Relaxed surfaces of CsLiO (P21/c)

Miller indices refer to the conventional cell with roughly a = 6.7 Å, b = 6.3 Å, c = 6.4 Å, beta = 118.5°. A slab's termination, or an adsorbate's site, needn't be the most stable one. Unless it was free, the lattice is the bulk crystal's, which may come from another functional.

A (100) slab (8 Cs, 8 Li and 8 O atoms), relaxed in r2SCAN+rVV10:
24
Lattice="6.2237 0 0 0 6.5126 0 0 0 25.678" pbc="T T F"
Cs 3.279 0.002 8.165
Cs 6.057 3.258 8.165
O 2.035 2.04 9.663
O 1.077 5.296 9.663
Li 0.714 0.669 9.767
Li 2.398 3.925 9.767
Li 3.857 2.304 10.195
Li 5.479 5.56 10.195
O 5.143 0.928 10.319
O 4.192 4.184 10.319
Cs 0.245 3.009 11.774
Cs 2.867 6.266 11.774
Cs 3.357 3.086 13.904
Cs 5.979 6.342 13.904
O 1.081 1.911 15.359
O 2.031 5.167 15.359
Li 2.367 0.535 15.483
Li 0.745 3.791 15.483
Li 5.51 2.17 15.912
Li 3.826 5.427 15.912
O 4.189 0.799 16.015
O 5.147 4.055 16.015
Cs 2.945 2.837 17.513
Cs 0.167 6.093 17.513

A (100) slab (12 Cs, 12 Li and 12 O atoms), relaxed in r2SCAN+rVV10 with the first 12 atoms held:
36
Lattice="6.2237 0 0 0 6.5126 0 0 0 31.394" pbc="T T F"
Cs 3.415 3.099 13.906
Cs 5.921 6.355 13.906
O 1.044 1.906 15.253
O 2.068 5.162 15.253
Li 2.375 0.538 15.424
Li 0.737 3.794 15.424
Li 5.487 2.162 15.97
Li 3.848 5.418 15.97
O 4.156 0.794 16.141
O 5.18 4.05 16.141
Cs 2.809 2.857 17.488
Cs 0.303 6.113 17.488
Cs 6.046 3.25 8.212
Cs 3.29 6.506 8.212
O 2.041 2.027 9.687
O 1.071 5.284 9.687
Li 0.711 0.657 9.798
Li 2.401 3.913 9.798
Li 3.861 2.289 10.256
Li 5.474 5.545 10.256
O 5.149 0.913 10.389
O 4.187 4.169 10.389
Cs 0.281 2.998 11.818
Cs 2.831 6.254 11.818
Cs 5.943 2.958 19.576
Cs 3.393 6.214 19.576
O 2.037 1.786 21.005
O 1.075 5.043 21.005
Li 0.749 0.411 21.138
Li 2.363 3.667 21.138
Li 3.823 2.043 21.596
Li 5.512 5.299 21.596
O 5.153 0.672 21.707
O 4.182 3.929 21.707
Cs 0.178 2.706 23.182
Cs 2.934 5.962 23.182
